Relaxed surfaces of Tc2Si2GaAl (C2)

Miller indices refer to the conventional cell with roughly a = 4.6 Å, b = 8.0 Å, c = 4.9 Å, beta = 118.0°. A slab's termination, or an adsorbate's site, needn't be the most stable one. Unless it was free, the lattice is the bulk crystal's, which may come from another functional.

A (001) slab (4 Al, 4 Ga, 8 Si and 8 Tc atoms), relaxed in r2SCAN with the first 12 atoms held:
24
Lattice="4.6194 0 0 -2.3097 4.0152 0 0 0 29.6162" pbc="T T F"
Si 1.145 0.641 11.556
Tc -1.164 2.04 11.556
Al 1.145 3.344 11.556
Tc 4.607 0.02 13.724
Ga 2.297 1.332 13.724
Si -0.013 2.668 13.724
Si 3.449 0.641 15.892
Tc 1.139 2.04 15.892
Al -1.171 3.344 15.892
Tc 2.291 0.02 18.06
Ga -0.019 1.332 18.06
Si 2.291 2.668 18.06
Al -1.14 3.381 7.132
Si 3.386 0.65 7.18
Tc 1.207 2.06 7.306
Tc 2.297 0.018 9.413
Ga -0.018 1.332 9.366
Si 2.326 2.705 9.362
Tc 3.431 2.038 20.205
Al 1.136 3.346 20.236
Si 1.158 0.675 20.267
Tc 0.013 0.039 22.316
Si -0.091 2.658 22.393
Ga 2.301 1.368 22.536

A (100) slab (6 Al, 6 Ga, 12 Si and 12 Tc atoms), relaxed in r2SCAN:
36
Lattice="4.9159 0 0 0 8.0303 0 0 0 24.6265" pbc="T T F"
Ga 4.879 2.631 6.995
Al 2.417 4.507 7.155
Si 0.097 5.561 7.191
Si 2.338 7.559 7.162
Tc 4.84 0.001 7.311
Tc 2.428 1.949 7.409
Si 1.328 3.32 9.192
Tc 3.835 4.028 9.236
Ga 3.78 6.697 9.21
Al 1.357 0.656 9.303
Si 3.826 1.336 9.28
Tc 1.348 5.993 9.298
Tc 0.274 1.96 11.303
Ga 2.73 2.697 11.27
Al 0.284 4.663 11.279
Si 2.74 5.353 11.288
Si 0.275 7.342 11.295
Tc 2.743 7.999 11.317
Al 4.107 0.648 13.348
Si 1.651 1.338 13.339
Si 4.116 3.327 13.331
Tc 1.648 3.984 13.309
Tc 4.117 5.975 13.323
Ga 1.66 6.712 13.356
Tc 3.042 1.978 15.329
Al 3.034 4.671 15.324
Si 0.564 5.351 15.347
Tc 0.555 0.012 15.391
Ga 0.61 2.682 15.417
Si 3.062 7.336 15.435
Tc 1.963 5.965 17.218
Tc 4.466 4.016 17.315
Si 4.293 1.546 17.436
Al 1.974 0.492 17.471
Si 2.052 3.544 17.464
Ga 4.428 6.646 17.632

A (11-1) slab (4 Al, 4 Ga, 8 Si and 8 Tc atoms), relaxed in r2SCAN with the first 10 atoms held:
24
Lattice="4.6321 0 0 1.1485 4.7736 0 0 0 28.6754" pbc="T T F"
Si 2.288 2.793 11.757
Tc 1.169 0.537 12.042
Tc 4.625 3.345 12.957
Al 3.451 1.103 13.27
Ga 2.281 3.909 14.181
Si 1.108 1.666 14.494
Si 4.591 4.468 15.395
Tc 3.473 2.212 15.679
Tc 1.147 0.246 16.594
Al 1.122 2.777 16.907
Si 2.376 3.243 7.438
Si 4.441 1.168 8.125
Tc 4.655 3.626 8.38
Tc 2.323 1.698 9.366
Al 2.26 4.262 9.677
Ga 4.605 2.244 10.536
Si 3.432 0.002 10.846
Ga 3.438 0.832 17.828
Si 3.422 3.38 18.164
Si 1.116 1.297 19.012
Tc 1.142 3.863 19.271
Tc 3.403 1.976 20.178
Al 3.55 4.459 20.651
Ga 1.08 2.128 21.358

A (130) slab (5 Al, 5 Ga, 10 Si and 10 Tc atoms), relaxed in r2SCAN with the first 12 atoms held:
30
Lattice="4.9159 0 0 -1.6512 7.3128 0 0 0 23.9827" pbc="T T F"
Ga 1.088 0.971 10.049
Tc 2.176 3.394 10.027
Si 3.265 5.848 10.051
Al 3.546 2.071 11.724
Tc -0.281 4.49 11.694
Si 0.807 6.961 11.746
Si 1.088 2.442 12.288
Ga 2.176 4.879 12.286
Tc 3.265 7.302 12.264
Tc 2.458 1.084 13.932
Si 3.546 3.556 13.983
Al -0.281 5.979 13.961
Al -0.299 1.626 7.227
Si 1.834 6.41 7.338
Tc 0.815 3.97 7.436
Ga 3.302 4.358 7.503
Tc -0.602 6.812 7.847
Si 2.08 1.919 7.871
Tc 3.537 0.602 9.464
Si -0.307 3.113 9.46
Al 0.809 5.48 9.514
Ga 0.028 1.435 14.523
Tc 1.089 3.881 14.498
Si 2.153 6.361 14.533
Tc 3.573 5.033 16.091
Al 2.33 2.507 16.276
Si -0.228 7.312 16.283
Tc 3.876 0.497 16.598
Si -0.197 2.936 16.625
Ga 1.17 5.271 16.914
